Relaxed structures from a DFT study of Al in place of Zr paired with a vacancy of O at the 180° domain wall on (010) in polar orthorhombic (Pca21) ZrO2

They can include metastable forms and reference structures, such as a clean host or a free molecule. Learned potentials proposed many of the starting structures, and made any amorphous part.

The defect with the wall at one place (AlO111Zr55, charge +1), relaxed in r2SCAN+rVV10:
167
Lattice="5.0826 5.2714 0 -5.0826 5.2714 0 0.0007 0.0002 35.3542" pbc="T T T"
O -1.275 1.377 0.21
O -3.818 6.536 0.211
O 1.266 6.536 0.214
O -1.276 6.648 0.212
Zr 0.021 2.815 1.166
Zr -2.521 5.099 1.167
Zr 2.563 5.099 1.167
Zr 0.022 8.087 1.167
O -3.17 3.312 2.129
O 1.913 3.312 2.129
O -0.629 4.603 2.129
O -0.628 9.875 2.129
O -0.623 1.965 2.902
O -3.163 5.951 2.902
O 1.92 5.95 2.903
O -0.622 7.237 2.903
Zr 0.038 0.175 3.872
Zr 0.038 5.446 3.872
Zr -2.503 7.742 3.872
Zr 2.579 7.742 3.872
O -1.232 3.88 4.841
O -3.773 4.037 4.841
O 1.31 4.037 4.841
O -1.232 9.152 4.841
O 1.311 1.402 5.254
O -1.23 6.516 5.254
O 3.853 6.516 5.254
O 1.311 6.673 5.254
Zr 0.037 2.811 6.217
Zr -2.505 5.107 6.217
Zr 2.578 5.107 6.217
Zr 0.037 8.082 6.216
O -3.167 3.317 7.192
O 1.916 3.317 7.192
O -0.625 4.601 7.192
O -0.625 9.873 7.192
O -0.631 1.971 7.965
O -3.171 5.948 7.965
O 1.911 5.948 7.965
O -0.63 7.242 7.966
Zr 0.018 0.183 8.922
Zr 0.017 5.455 8.922
Zr -2.524 7.737 8.922
Zr 2.559 7.737 8.922
O 1.262 3.905 9.882
O -1.28 4.015 9.881
O 3.803 4.016 9.882
O 1.262 9.176 9.882
O 1.288 1.385 10.322
O -1.253 6.536 10.323
O 3.83 6.537 10.322
O 1.288 6.655 10.322
Zr -0.014 2.819 11.247
Zr -2.556 5.103 11.249
Zr 2.528 5.104 11.249
Zr -0.014 8.089 11.25
O -1.9 3.322 12.242
O 3.18 3.321 12.243
O 0.64 4.6 12.243
O 0.638 9.873 12.242
O 0.618 1.968 13.009
O -1.93 5.949 13.012
O 3.156 5.954 13.008
O 0.613 7.242 13.01
Zr -0.052 0.184 13.953
Zr -0.054 5.445 13.954
Zr -2.597 7.745 13.951
Zr 2.49 7.749 13.954
O 1.221 3.871 14.958
O -1.315 4.045 14.965
O 3.763 4.048 14.961
O 1.222 9.157 14.96
O -1.334 1.422 15.35
O -3.88 6.51 15.373
O 1.206 6.511 15.353
O -1.337 6.692 15.359
Zr -0.047 2.805 16.321
Zr -2.588 5.123 16.313
Zr 2.489 5.119 16.298
Zr -0.055 8.09 16.289
O -1.881 3.352 17.335
O 0.651 4.578 17.322
O 3.207 3.357 17.357
O 0.661 9.842 17.358
O 3.191 5.977 18.015
O 0.624 7.217 18.024
O 0.63 1.959 18.104
O -1.939 5.98 18.056
Zr -0.078 0.176 19.021
Zr -0.07 5.46 18.996
Zr 2.427 7.742 18.973
Zr -2.599 7.782 19.032
O 1.194 3.901 20.024
O -1.344 4.067 20.032
O 3.741 4.116 20.086
O 1.196 9.133 20.07
O -1.399 1.458 20.349
O 1.192 6.448 20.38
O -1.344 6.733 20.379
O 1.145 1.264 20.573
Zr -0.151 2.861 21.237
Zr -2.631 5.109 21.444
Zr -0.03 8.049 21.414
Zr 2.533 5.16 21.466
O -1.772 3.404 22.439
O -1.782 8.637 22.428
O 0.846 4.208 22.568
O -4.327 4.505 22.563
O 0.923 6.96 22.915
O -1.752 6.075 22.996
O 3.668 6.056 23.009
Al 4.99 5.191 24.026
Zr -0.045 5.358 24.06
Zr 2.541 7.688 24.103
Zr -2.495 7.803 24.129
O -3.978 6.351 24.855
O 3.846 4.105 24.99
O 1.248 3.747 25.13
O -1.328 4.079 25.055
O 1.263 8.961 25.125
O 1.172 6.377 25.377
O -1.373 6.708 25.442
O 3.67 6.716 25.537
Zr -2.684 5.119 26.38
Zr -0.122 2.801 26.451
Zr 2.523 5.112 26.456
Zr -0.03 8.036 26.456
O -1.883 3.409 27.441
O 3.241 3.361 27.401
O 0.682 4.562 27.438
O 0.636 9.863 27.38
O 0.761 1.865 27.989
O -1.848 5.99 28.064
O 3.231 5.999 28.14
O 0.717 7.198 28.112
Zr -0.037 0.154 29.139
Zr -0.042 5.424 29.121
Zr -2.562 7.736 29.109
Zr 2.513 7.751 29.155
O 1.221 3.844 30.085
O 3.765 4.046 30.09
O -1.32 4.054 30.107
O 1.217 9.135 30.088
O -1.295 1.408 30.495
O -3.85 6.506 30.453
O 1.234 6.502 30.491
O -1.313 6.683 30.476
Zr -0.035 2.811 31.491
Zr -2.586 5.111 31.49
Zr 2.499 5.101 31.485
Zr -0.044 8.072 31.488
O -1.915 3.317 32.441
O 3.17 3.312 32.441
O 0.633 4.599 32.442
O 0.626 9.873 32.434
O 0.657 1.955 33.199
O -1.888 5.954 33.201
O 3.188 5.952 33.203
O 0.646 7.235 33.209
Zr -0.009 0.177 34.191
Zr -0.006 5.449 34.194
Zr -2.547 7.735 34.194
Zr 2.534 7.736 34.191
O -1.248 3.899 35.127
O -3.79 4.016 35.125
O 1.293 4.014 35.127
O -1.248 9.17 35.128

The defect with the wall at one place (AlO111Zr55, charge +1), relaxed in r2SCAN+rVV10:
167
Lattice="5.0826 5.2714 0 -5.0826 5.2714 0 0.0007 0.0002 35.3542" pbc="T T T"
O -1.227 1.385 0.23
O -3.768 6.538 0.23
O 1.315 6.537 0.232
O -1.227 6.656 0.23
Zr 0.075 2.819 1.156
Zr -2.467 5.105 1.158
Zr 2.617 5.104 1.158
Zr 0.075 8.09 1.159
O -3.119 3.322 2.152
O 1.961 3.322 2.151
O -0.579 4.601 2.151
O -0.578 9.873 2.151
O -0.557 1.968 2.917
O 1.991 5.95 2.921
O -3.096 5.955 2.917
O -0.552 7.243 2.918
Zr 0.113 0.184 3.862
Zr 0.115 5.446 3.863
Zr 2.658 7.746 3.86
Zr -2.429 7.75 3.863
O -1.16 3.871 4.867
O -3.701 4.049 4.87
O 1.376 4.046 4.875
O -1.161 9.158 4.869
O -1.142 1.239 5.282
O -1.145 6.511 5.262
O -3.688 6.694 5.259
O 1.398 6.693 5.268
Zr 0.108 2.805 6.23
Zr -2.428 5.12 6.207
Zr 2.649 5.123 6.223
Zr 0.116 8.09 6.198
O 1.942 3.352 7.244
O -0.591 4.578 7.231
O -3.146 3.358 7.266
O -0.6 9.842 7.267
O -3.131 5.978 7.924
O -0.564 7.217 7.933
O -0.569 1.959 8.013
O 1.999 5.98 7.965
Zr 0.139 0.177 8.93
Zr 0.131 5.46 8.905
Zr -2.366 7.743 8.882
Zr 2.66 7.783 8.941
O -1.133 3.901 9.934
O 1.405 4.067 9.942
O -3.68 4.116 9.996
O -1.135 9.133 9.98
O -1.131 6.447 10.289
O -3.623 6.73 10.259
O 1.405 6.734 10.288
O -1.084 1.264 10.483
Zr 0.212 2.861 11.146
Zr 0.091 8.049 11.323
Zr 2.692 5.109 11.353
Zr -2.473 5.16 11.376
O -3.242 3.366 12.338
O 1.832 3.405 12.35
O -0.787 4.205 12.479
O -0.695 9.775 12.474
O -0.863 6.958 12.824
O -3.608 6.056 12.918
O 1.813 6.076 12.905
Al -4.928 5.191 13.935
Zr 0.108 5.358 13.97
Zr -2.478 7.689 14.012
Zr 2.558 7.804 14.037
O 4.039 6.35 14.763
O -3.783 4.107 14.899
O -1.185 3.746 15.041
O 1.391 4.081 14.965
O -1.201 8.96 15.035
O -1.109 6.376 15.286
O -3.608 6.717 15.445
O 1.436 6.709 15.35
Zr 2.749 5.121 16.288
Zr 0.186 2.803 16.362
Zr -2.461 5.113 16.365
Zr 0.093 8.036 16.366
O -3.178 3.362 17.311
O -0.62 4.563 17.348
O -0.572 9.863 17.289
O 1.946 3.41 17.35
O -0.699 1.865 17.897
O -3.169 6.001 18.047
O 1.91 5.991 17.972
O -0.654 7.198 18.021
Zr 0.101 0.154 19.048
Zr 0.105 5.425 19.03
Zr 2.626 7.736 19.018
Zr -2.449 7.752 19.063
O -1.157 3.844 19.994
O -3.701 4.047 19.999
O 1.383 4.055 20.016
O -1.153 9.136 19.997
O -1.169 1.235 20.361
O 1.358 1.409 20.404
O -1.17 6.502 20.4
O 1.376 6.683 20.384
Zr 0.098 2.812 21.399
Zr -2.436 5.102 21.394
Zr 2.65 5.112 21.398
Zr 0.108 8.073 21.397
O -3.106 3.312 22.349
O 1.979 3.318 22.35
O -0.562 9.874 22.342
O -0.569 4.6 22.351
O -0.593 1.955 23.108
O -3.124 5.953 23.111
O 1.952 5.955 23.11
O -0.582 7.235 23.117
Zr 0.072 0.177 24.099
Zr 0.069 5.45 24.103
Zr -2.47 7.736 24.099
Zr 2.61 7.736 24.103
O 1.312 3.9 25.035
O -1.23 4.015 25.035
O 3.853 4.016 25.034
O 1.312 9.171 25.036
O -1.202 1.266 25.473
O -1.203 6.537 25.476
O -3.745 6.649 25.472
O 1.339 6.649 25.475
Zr 0.042 2.816 26.429
Zr -2.5 5.1 26.43
Zr 2.583 5.1 26.429
Zr 0.041 8.088 26.429
O -1.85 3.312 27.392
O -4.392 4.604 27.392
O 0.691 4.604 27.392
O -1.85 8.584 27.391
O 0.685 1.966 28.165
O -1.857 5.951 28.166
O 3.226 5.951 28.165
O 0.684 7.238 28.165
Zr 0.024 0.176 29.134
Zr 0.024 5.447 29.134
Zr -2.517 7.742 29.134
Zr 2.566 7.742 29.134
O 1.294 3.881 30.103
O -1.247 4.037 30.103
O 3.835 4.037 30.103
O 1.294 9.153 30.103
O -1.249 1.402 30.516
O -3.79 6.517 30.516
O 1.292 6.517 30.516
O -1.249 6.674 30.516
Zr 0.025 2.812 31.479
Zr -2.516 5.108 31.479
Zr 2.567 5.108 31.479
Zr 0.026 8.083 31.479
O -1.854 3.318 32.454
O -4.396 4.602 32.454
O 0.687 4.602 32.454
O -1.854 8.59 32.454
O 0.693 1.972 33.227
O -1.849 5.949 33.228
O 3.233 5.949 33.228
O 0.692 7.243 33.228
Zr 0.044 0.183 34.184
Zr 0.045 5.455 34.184
Zr -2.497 7.738 34.184
Zr 2.586 7.738 34.185
O -1.2 3.906 35.144
O -3.741 4.017 35.145
O 1.341 4.016 35.144
O -1.2 9.177 35.145

The defect with the wall at one place (AlO111Zr55, charge +1), relaxed in r2SCAN+rVV10:
167
Lattice="5.0826 5.2714 0 -5.0826 5.2714 0 0.0007 0.0002 35.3542" pbc="T T T"
O -1.289 1.381 0.222
O -3.831 6.537 0.223
O 1.252 6.537 0.223
O -1.289 6.653 0.222
Zr 0.009 2.817 1.163
Zr -2.532 5.102 1.164
Zr 2.55 5.102 1.163
Zr 0.009 8.089 1.163
O -3.183 3.317 2.14
O 1.9 3.316 2.14
O -0.641 4.605 2.139
O -0.642 9.876 2.139
O -0.629 1.971 2.913
O -3.17 5.951 2.913
O 1.913 5.952 2.913
O -0.629 7.242 2.913
Zr 0.03 0.178 3.868
Zr 0.03 5.45 3.868
Zr -2.511 7.744 3.869
Zr 2.571 7.744 3.869
O -1.244 3.885 4.851
O -3.785 4.039 4.852
O 1.298 4.04 4.85
O -1.243 9.156 4.852
O 1.307 1.405 5.264
O -1.235 6.518 5.264
O 3.848 6.518 5.263
O 1.306 6.678 5.264
Zr 0.028 2.814 6.211
Zr -2.514 5.111 6.213
Zr 2.569 5.112 6.215
Zr 0.028 8.084 6.216
O -3.177 3.324 7.204
O 1.907 3.323 7.201
O -0.636 4.602 7.204
O -0.635 9.873 7.204
O -0.633 1.977 7.971
O 1.909 5.95 7.977
O -3.178 5.951 7.979
O -0.636 7.246 7.977
Zr 0.012 0.19 8.918
Zr 0.013 5.455 8.921
Zr -2.533 7.737 8.918
Zr 2.559 7.744 8.921
O 1.257 3.902 9.889
O -1.278 4.015 9.898
O 3.797 4.016 9.893
O 1.258 9.188 9.894
O 1.284 1.388 10.346
O -1.257 6.541 10.334
O 3.828 6.539 10.324
O 1.286 6.665 10.328
Zr 2.521 5.108 11.239
Zr -0.024 8.1 11.231
Zr -0.017 2.818 11.264
Zr -2.559 5.112 11.256
O 0.635 4.602 12.24
O -1.897 3.329 12.253
O 3.19 3.336 12.276
O 0.642 9.865 12.275
O -1.963 5.961 13.025
O 3.167 5.958 12.984
O 0.602 7.24 12.995
O 0.609 1.978 13.069
Zr -0.063 5.467 13.941
Zr 2.434 7.736 13.919
Zr -0.071 0.181 13.965
Zr -2.593 7.776 13.977
O 1.204 3.911 14.959
O -1.335 4.06 14.965
O 3.751 4.107 15.022
O 1.205 9.142 15.006
O -1.387 1.452 15.299
O 1.203 6.455 15.33
O -1.334 6.727 15.328
O 1.158 1.272 15.519
Zr -0.14 2.866 16.173
Zr -2.622 5.109 16.382
Zr 2.545 5.157 16.406
Zr -0.02 8.053 16.353
O -1.767 3.401 17.376
O -1.777 8.633 17.366
O 0.85 4.212 17.505
O -4.324 4.509 17.5
O -1.754 6.07 17.942
O 0.917 6.967 17.864
O 3.664 6.049 17.957
Al 4.994 5.188 18.968
Zr -0.044 5.359 19.002
Zr 2.542 7.688 19.043
Zr -2.492 7.802 19.069
O -3.978 6.352 19.797
O 3.847 4.104 19.932
O -1.328 4.08 19.995
O 1.249 3.747 20.069
O 1.263 8.962 20.064
O 1.173 6.376 20.32
O -1.372 6.708 20.382
O 3.67 6.717 20.478
Zr -2.684 5.12 21.321
Zr -0.12 2.8 21.391
Zr 2.524 5.112 21.396
Zr -0.029 8.035 21.397
O -1.838 8.634 22.345
O 0.64 9.859 22.324
O -1.879 3.411 22.384
O 0.687 4.558 22.382
O 0.764 1.861 22.924
O -1.846 5.992 23.001
O 0.718 7.194 23.05
O 3.233 6 23.077
Zr -2.567 7.737 24.048
Zr -0.042 0.15 24.079
Zr -0.047 5.421 24.06
Zr 2.509 7.752 24.093
O 1.215 3.836 25.033
O 3.758 4.052 25.038
O 1.211 9.128 25.036
O -1.326 4.059 25.055
O -1.299 1.415 25.431
O -3.855 6.497 25.388
O 1.229 6.493 25.427
O -1.317 6.69 25.411
Zr -0.037 2.806 26.435
Zr -2.588 5.116 26.434
Zr 2.497 5.105 26.43
Zr -0.046 8.066 26.433
O -1.887 3.336 27.41
O 3.198 3.33 27.408
O 0.66 4.58 27.41
O 0.653 9.853 27.401
O 0.677 1.932 28.118
O -1.869 5.976 28.121
O 3.207 5.973 28.122
O 0.664 7.212 28.128
Zr -0.035 0.165 29.132
Zr -0.032 5.438 29.136
Zr -2.573 7.746 29.136
Zr 2.508 7.746 29.133
O 1.227 3.867 30.1
O -1.314 4.046 30.1
O 3.768 4.045 30.101
O 1.226 9.14 30.099
O -1.309 1.405 30.497
O -3.851 6.508 30.497
O 1.232 6.508 30.501
O -1.309 6.676 30.5
Zr -0.041 2.808 31.485
Zr -2.582 5.106 31.485
Zr 2.501 5.106 31.486
Zr -0.039 8.08 31.485
O -1.918 3.314 32.448
O 3.166 3.314 32.449
O 0.624 4.6 32.449
O 0.624 9.872 32.448
O 0.636 1.965 33.217
O -1.906 5.951 33.217
O 3.177 5.951 33.217
O 0.636 7.237 33.218
Zr -0.018 0.18 34.19
Zr -0.018 5.452 34.189
Zr -2.559 7.737 34.19
Zr 2.523 7.737 34.19
O -1.262 3.903 35.137
O -3.803 4.016 35.137
O 1.279 4.015 35.136
O -1.262 9.174 35.137

The defect with the wall at one place (AlO111Zr55, charge +1), relaxed in r2SCAN+rVV10:
167
Lattice="5.0826 5.2714 0 -5.0826 5.2714 0 0.0007 0.0002 35.3542" pbc="T T T"
O -1.292 1.383 0.22
O -3.834 6.54 0.222
O 1.249 6.54 0.222
O -1.292 6.654 0.22
Zr 0.005 2.82 1.162
Zr -2.536 5.106 1.164
Zr 2.547 5.106 1.164
Zr 0.005 8.092 1.162
O -3.19 3.323 2.141
O 1.892 3.323 2.142
O -0.648 4.608 2.141
O 4.435 4.608 2.141
O -0.635 1.976 2.911
O -3.176 5.958 2.911
O 1.908 5.958 2.911
O -0.636 7.247 2.91
Zr 0.027 0.184 3.867
Zr 0.028 5.456 3.867
Zr -2.513 7.753 3.869
Zr 2.569 7.752 3.869
O -1.247 3.888 4.859
O -3.788 4.053 4.858
O 1.295 4.053 4.859
O -1.247 9.159 4.859
O 1.303 1.422 5.261
O -1.238 6.519 5.26
O 3.845 6.52 5.261
O 1.303 6.695 5.26
Zr 0.021 2.819 6.217
Zr -2.522 5.126 6.218
Zr 2.562 5.127 6.22
Zr 0.021 8.091 6.218
O -3.217 3.354 7.231
O 1.868 3.353 7.23
O -0.675 4.595 7.23
O 4.411 4.597 7.23
O -0.66 1.972 7.96
O -3.204 5.984 7.958
O 1.88 5.982 7.956
O -0.666 7.239 7.955
Zr 0.026 0.192 8.922
Zr 0.022 5.462 8.92
Zr -2.518 7.76 8.922
Zr 2.57 7.769 8.923
O -1.254 3.898 9.934
O -3.789 4.071 9.93
O 1.29 4.059 9.923
O -1.247 9.165 9.923
O 1.312 1.428 10.339
O -1.232 6.529 10.328
O 3.852 6.528 10.331
O 1.307 6.707 10.317
Zr 0.029 2.831 11.283
Zr -2.516 5.139 11.287
Zr 2.564 5.123 11.259
Zr 0.025 8.1 11.263
O 1.91 3.341 12.286
O -3.201 3.366 12.281
O -0.648 4.62 12.271
O 4.431 4.622 12.286
O 1.877 5.989 12.993
O -0.643 7.287 13.039
O -0.63 1.997 13.052
O -3.179 5.976 13.097
Zr 0.014 0.184 13.977
Zr 0.015 5.499 13.968
Zr 2.521 7.727 13.96
Zr -2.518 7.77 14.016
O -1.29 4.027 14.94
O 1.251 3.954 14.948
O 3.803 4.042 15.005
O 1.255 9.18 14.999
O 3.807 6.544 15.343
O -1.25 6.542 15.379
O 1.299 6.633 15.376
O 1.274 1.427 15.537
Zr -0.104 2.884 16.166
Zr -2.577 5.109 16.373
Zr 2.6 5.121 16.401
Zr 0.028 8.076 16.36
O -1.795 3.347 17.337
O -1.797 8.59 17.344
O 0.818 4.247 17.475
O -4.355 4.552 17.469
O 0.839 7.013 17.935
O -1.792 6.02 17.996
O 3.595 5.999 18.017
Zr -0.034 5.361 19.022
Al -0.081 10.441 18.991
Zr 2.545 7.669 19.055
Zr -2.476 7.771 19.077
O -3.99 6.368 19.818
O 3.855 4.071 19.937
O 1.26 3.749 20.046
O -1.319 4.045 19.986
O 1.259 8.979 20.044
O 1.185 6.383 20.346
O -1.361 6.679 20.404
O 3.676 6.694 20.496
Zr -2.667 5.095 21.329
Zr -0.1 2.778 21.375
Zr 2.531 5.094 21.399
Zr -0.017 8.029 21.396
O -1.839 8.611 22.342
O 0.644 9.848 22.323
O -1.879 3.386 22.373
O 0.681 4.545 22.369
O 0.757 1.852 22.932
O -1.853 5.969 23.014
O 3.224 5.976 23.088
O 0.71 7.187 23.059
Zr -0.038 0.14 24.082
Zr -0.041 5.409 24.058
Zr -2.563 7.722 24.051
Zr 2.512 7.739 24.092
O 1.219 3.828 25.029
O 3.764 4.037 25.038
O 1.216 9.119 25.035
O -1.322 4.045 25.051
O -1.295 1.403 25.432
O -3.851 6.488 25.391
O 1.234 6.483 25.429
O -1.312 6.675 25.413
Zr -0.033 2.797 26.433
Zr -2.583 5.105 26.434
Zr 2.502 5.096 26.43
Zr -0.042 8.056 26.431
O -1.884 3.326 27.407
O 3.199 3.32 27.406
O 0.661 4.572 27.407
O 0.655 9.845 27.4
O 0.677 1.925 28.118
O -1.869 5.967 28.121
O 3.207 5.965 28.122
O 0.666 7.205 28.128
Zr -0.033 0.159 29.131
Zr -0.03 5.432 29.134
Zr -2.572 7.74 29.135
Zr 2.509 7.74 29.132
O 1.228 3.862 30.098
O -1.314 4.041 30.099
O 3.768 4.04 30.099
O 1.227 9.136 30.097
O -1.308 1.4 30.495
O -3.851 6.504 30.496
O 1.233 6.504 30.5
O -1.308 6.671 30.498
Zr -0.041 2.805 31.483
Zr -2.582 5.103 31.484
Zr 2.502 5.103 31.485
Zr -0.04 8.077 31.483
O -1.918 3.312 32.447
O 3.165 3.312 32.447
O 0.622 4.598 32.447
O 0.622 9.87 32.446
O 0.635 1.964 33.215
O -1.908 5.95 33.216
O 3.175 5.951 33.215
O 0.635 7.236 33.216
Zr -0.02 0.181 34.188
Zr -0.02 5.452 34.187
Zr -2.561 7.738 34.189
Zr 2.521 7.738 34.189
O -1.265 3.905 35.137
O -3.806 4.017 35.135
O 1.277 4.017 35.135
O -1.265 9.176 35.137

The defect with the wall at one place (AlO111Zr55, charge +1), relaxed in r2SCAN+rVV10:
167
Lattice="5.0826 5.2714 0 -5.0826 5.2714 0 0.0007 0.0002 35.3542" pbc="T T T"
O -1.221 1.374 0.217
O -3.763 6.531 0.219
O 1.319 6.531 0.218
O -1.221 6.645 0.217
Zr 0.077 2.812 1.16
Zr -2.464 5.097 1.162
Zr 2.618 5.097 1.162
Zr 0.077 8.083 1.16
O -3.118 3.314 2.138
O 1.965 3.314 2.138
O -0.575 4.599 2.138
O -0.575 9.871 2.138
O -0.562 1.966 2.907
O -3.102 5.951 2.907
O 1.981 5.951 2.908
O -0.562 7.238 2.907
Zr 0.103 0.175 3.865
Zr 0.103 5.447 3.865
Zr -2.438 7.745 3.867
Zr 2.645 7.745 3.867
O -1.17 3.879 4.856
O -3.71 4.046 4.856
O 1.372 4.045 4.855
O -1.17 9.151 4.856
O -1.161 1.24 5.256
O -1.162 6.511 5.256
O -3.704 6.687 5.255
O 1.379 6.686 5.257
Zr 0.098 2.812 6.214
Zr -2.444 5.119 6.217
Zr 2.639 5.118 6.218
Zr 0.098 8.083 6.217
O -3.14 3.347 7.23
O 1.941 3.348 7.229
O -0.598 4.586 7.229
O -0.597 9.858 7.229
O -0.587 1.958 7.951
O -3.126 5.978 7.95
O 1.96 5.975 7.954
O -0.584 7.231 7.951
Zr 0.107 0.187 8.918
Zr 0.109 5.45 8.919
Zr -2.434 7.762 8.921
Zr 2.653 7.758 8.918
O -1.164 3.877 9.928
O -3.705 4.063 9.931
O 1.374 4.062 9.934
O -1.164 9.161 9.929
O -1.145 1.246 10.332
O -1.148 6.519 10.317
O -3.691 6.706 10.314
O 1.394 6.706 10.32
Zr 0.106 2.818 11.288
Zr -2.431 5.131 11.27
Zr 2.645 5.135 11.282
Zr 0.112 8.101 11.26
O -3.145 3.367 12.319
O 1.948 3.359 12.297
O -0.584 4.6 12.282
O -0.595 9.864 12.313
O -3.132 5.988 12.993
O 1.985 5.993 13.024
O -0.576 7.241 13.004
O -0.576 1.978 13.066
Zr 0.117 0.194 13.988
Zr 0.107 5.487 13.966
Zr -2.392 7.754 13.951
Zr 2.642 7.787 14.002
O -1.159 3.937 14.964
O -3.701 4.113 15.038
O 1.383 4.075 14.974
O -1.156 9.165 15.015
O -3.653 6.721 15.338
O -1.15 6.49 15.381
O 1.384 6.73 15.361
O -1.114 1.304 15.517
Zr 0.19 2.901 16.186
Zr 2.68 5.126 16.404
Zr -2.489 5.16 16.419
Zr 0.078 8.087 16.367
O -3.168 3.338 17.346
O 1.901 3.357 17.339
O -0.703 4.326 17.457
O -0.634 9.859 17.452
O 1.856 6.036 18.018
O -0.781 7.068 17.963
O -3.52 6.007 18.076
Al 0.056 10.437 19.034
Zr 0.054 5.427 19.055
Zr -2.545 7.672 19.077
Zr 2.52 7.803 19.09
O -0.951 1.345 19.743
O 1.25 3.863 19.938
O 1.197 9.212 19.928
O -1.293 4.028 20
O 3.823 4.032 19.998
O -1.155 6.529 20.395
O 1.402 6.655 20.44
O -3.646 6.672 20.576
Zr 0.023 2.745 21.344
Zr 2.551 5.03 21.352
Zr -2.521 5.111 21.388
Zr 0.011 8.095 21.398
O -1.872 3.241 22.277
O 0.72 4.538 22.304
O -1.844 8.559 22.345
O -4.365 4.556 22.358
O 3.323 5.978 22.936
O 0.681 1.951 23.112
O -1.839 5.924 23.093
O 0.691 7.18 23.081
Zr 0.029 0.158 24.079
Zr 0.021 5.409 24.075
Zr -2.531 7.718 24.094
Zr 2.554 7.727 24.056
O 1.277 3.845 25.04
O -1.266 4.015 25.02
O 3.813 4.033 25.021
O 1.283 9.112 25.035
O -1.262 1.382 25.395
O -3.79 6.481 25.447
O 1.296 6.472 25.415
O -1.244 6.65 25.435
Zr 0.012 2.778 26.428
Zr -2.517 5.081 26.433
Zr 2.559 5.086 26.431
Zr 0.023 8.054 26.426
O -1.83 3.304 27.397
O -4.371 4.561 27.401
O 0.706 4.559 27.399
O -1.827 8.578 27.396
O 0.719 1.926 28.126
O -1.823 5.949 28.129
O 3.269 5.955 28.119
O 0.727 7.19 28.117
Zr 0.031 0.151 29.131
Zr 0.027 5.421 29.131
Zr -2.514 7.729 29.131
Zr 2.569 7.727 29.135
O 1.289 3.854 30.095
O -1.253 4.027 30.094
O 3.829 4.029 30.093
O 1.289 9.124 30.095
O -1.246 1.388 30.496
O -3.787 6.495 30.496
O 1.295 6.494 30.493
O -1.245 6.661 30.495
Zr 0.024 2.795 31.482
Zr -2.517 5.093 31.484
Zr 2.565 5.093 31.483
Zr 0.023 8.067 31.482
O -1.853 3.303 32.444
O -4.396 4.589 32.443
O 0.687 4.589 32.443
O -1.853 8.574 32.444
O 0.702 1.955 33.213
O -1.84 5.941 33.213
O 3.242 5.94 33.213
O 0.703 7.226 33.212
Zr 0.049 0.172 34.186
Zr 0.049 5.443 34.186
Zr -2.493 7.728 34.189
Zr 2.59 7.728 34.188
O -1.195 3.895 35.134
O -3.735 4.009 35.132
O 1.348 4.009 35.132
O -1.195 9.166 35.134
